Relaxed structures from a DFT study of these cases:
- bulk polar (Pca21) Hf0.5Zr0.5O2; ordered alloy, stress-free
- bulk rock-salt TiN; stress-free
- a shorted capacitor of polar (Pca21) Hf0.5Zr0.5O2 (001) between Ti-ended TiN(111) electrodes; 4 cation planes thick, ordered alloy, rock-salt TiN strained to fit the film, abrupt single-domain model

They can include metastable forms, forms that only their symmetry keeps from distorting, and reference structures, such as a clean host or a free molecule. Many lattices were held, and may come from another functional. Learned potentials proposed many of the starting structures, and made any amorphous part.

A periodic stack of film and electrode (12 Hf, 30 N, 48 O, 40 Ti and 12 Zr atoms), relaxed in r2SCAN+rVV10 with its third lattice vector free:
142
Lattice="5.2453 0 0 0.0046 15.1053 0 0.8912 -7.6058 19.7906" pbc="T T T"
Zr 2.609 12.489 0.046
O 0.908 1.415 0.606
O 3.584 5.952 0.721
O 0.911 11.419 0.761
O 4.106 3.506 0.89
O 1.005 6.403 0.908
O 3.576 10.947 0.895
O 1.459 3.817 0.99
O 3.716 0.962 1.136
O 1.465 13.881 1.09
O 4.152 8.493 1.175
O 1.501 8.854 1.243
O 4.11 13.575 1.201
Hf 5.275 2.366 2.253
Zr 2.729 4.871 2.288
Hf 0.182 12.456 2.417
Hf 0.266 7.506 2.501
Zr 2.868 9.841 2.524
Zr 2.768 -0.272 2.602
O 1.675 1.358 3.076
O 4.507 5.912 3.276
O 4.629 10.814 3.338
O 1.956 11.494 3.262
O 3.764 3.5 3.424
O 1.878 6.384 3.41
O 4.294 1.047 3.626
O 1.152 3.705 3.558
O 1.096 -1.266 3.667
O 3.917 13.386 3.728
O 3.935 8.448 3.781
O 1.322 8.826 3.811
Zr 2.561 2.198 4.731
Hf 5.184 4.743 4.798
Zr 2.401 12.633 4.982
Hf 4.782 -0.293 5.079
Zr 2.526 7.452 5.088
Hf 5.122 9.768 5.053
O 0.945 1.104 5.86
O 3.94 3.59 5.898
O 1.196 6.015 5.972
O 3.847 6.102 6.037
O 1.162 11.143 5.991
O 3.802 11.13 5.956
O 0.953 -1.491 6.192
O 1.326 3.494 6.157
O 3.692 1.148 6.343
O 1.222 8.592 6.344
O 3.887 8.617 6.32
O 3.693 -1.509 6.475
Zr 2.208 -0.083 7.102
Hf 5.125 2.492 7.222
Zr 2.563 4.8 7.269
Hf 5.204 7.174 7.271
Hf 5.098 12.192 7.316
Zr 2.56 9.936 7.419
O 3.427 2.892 8.505
O 3.415 -3.233 8.587
O 0.842 1.212 8.568
O 0.782 10.618 8.569
O 0.743 -1.643 8.726
O 3.322 -0.142 8.821
Ti 1.713 2.903 9.837
Ti 4.241 4.415 9.797
Ti 1.594 5.973 9.831
Ti 4.204 1.386 9.927
Ti 4.19 7.44 9.937
Ti 1.543 9.006 9.935
Ti 4.27 10.428 9.895
Ti 1.65 -3.14 9.958
Ti 4.208 -1.649 9.99
Ti 1.575 -0.131 10.012
N 2.484 1.394 11.045
N 5.142 2.899 10.963
N 2.495 4.426 10.974
N 5.103 5.935 10.954
N 2.438 7.464 10.972
N 5.067 8.946 11.043
N 5.118 -3.138 11.057
N 2.471 -1.626 11.103
N 5.076 -0.124 11.079
N 2.492 10.457 11.063
Ti 0.723 4.424 12.14
Ti 0.752 1.408 12.219
Ti 3.363 2.921 12.183
Ti 3.347 5.923 12.152
Ti 0.734 7.437 12.194
Ti 3.336 8.949 12.219
Ti 0.697 -4.638 12.25
Ti 3.359 -3.137 12.26
Ti 0.747 -1.63 12.279
Ti 3.372 -0.111 12.253
N 1.625 2.91 13.424
N 4.244 4.422 13.397
N 1.599 5.932 13.411
N 4.211 7.444 13.437
N 4.221 -4.647 13.483
N 1.608 -3.137 13.492
N 4.233 -1.623 13.496
N 1.606 -0.101 13.492
N 4.238 1.403 13.454
N 1.591 8.955 13.457
Ti 2.483 4.443 14.621
Ti 5.079 5.94 14.638
Ti 2.482 -4.647 14.713
Ti 5.092 -3.137 14.745
Ti 2.485 -1.608 14.74
Ti 5.114 -0.105 14.746
Ti 2.503 1.389 14.709
Ti 5.105 2.904 14.674
Ti 2.466 7.44 14.681
Ti 5.108 8.95 14.693
N 3.391 2.925 15.829
N 0.771 4.426 15.802
N 3.343 5.921 15.821
N 0.755 -4.642 15.908
N 0.723 -1.6 15.935
N 3.362 -0.102 15.92
N 0.732 1.4 15.923
N 5.936 7.449 15.881
N 3.321 8.946 15.898
N 3.374 -3.151 15.956
Ti 1.668 2.923 16.927
Ti 4.281 4.426 16.895
Ti 1.608 5.941 16.927
Ti 1.528 -6.15 17.039
Ti 4.265 -4.703 17.005
Ti 1.624 -3.103 16.977
Ti 4.233 -1.623 17.041
Ti 4.138 7.418 16.991
Ti 1.636 -0.099 17.089
Ti 4.19 1.427 17.081
O 5.181 3.041 18.137
O 2.564 4.461 18.091
O 5.036 -6.32 18.333
O 4.988 5.95 18.334
O 2.322 7.358 18.263
O 2.369 1.518 18.38
Zr 3.504 -5.233 19.699
Hf 6.118 -2.658 19.723
Zr 3.467 -0.101 19.714
Hf 5.979 7.362 19.706
Hf 6.092 2.194 19.768
